Relaxed crystal structures

Fe2C (Pnnm), relaxed in r2SCAN:
{"group": "Pnnm", "cell": {"a": 4.815, "b": 4.215, "c": 2.798}, "sites": [["Fe", "4g", 0.6581, 0.2492, 0], ["C", "2a", 0, 0, 0]]}

Mo2C (Pnnm), relaxed in r2SCAN:
{"group": "Pnnm", "cell": {"a": 5.247, "b": 4.694, "c": 3.019}, "sites": [["Mo", "4g", 0.655, 0.2415, 0], ["C", "2a", 0, 0, 0]]}

Cr2C (Pnnm), relaxed in r2SCAN:
{"group": "Pnnm", "cell": {"a": 4.77, "b": 4.53, "c": 2.941}, "sites": [["Cr", "4g", 0.6455, 0.2453, 0], ["C", "2a", 0, 0, 0]]}
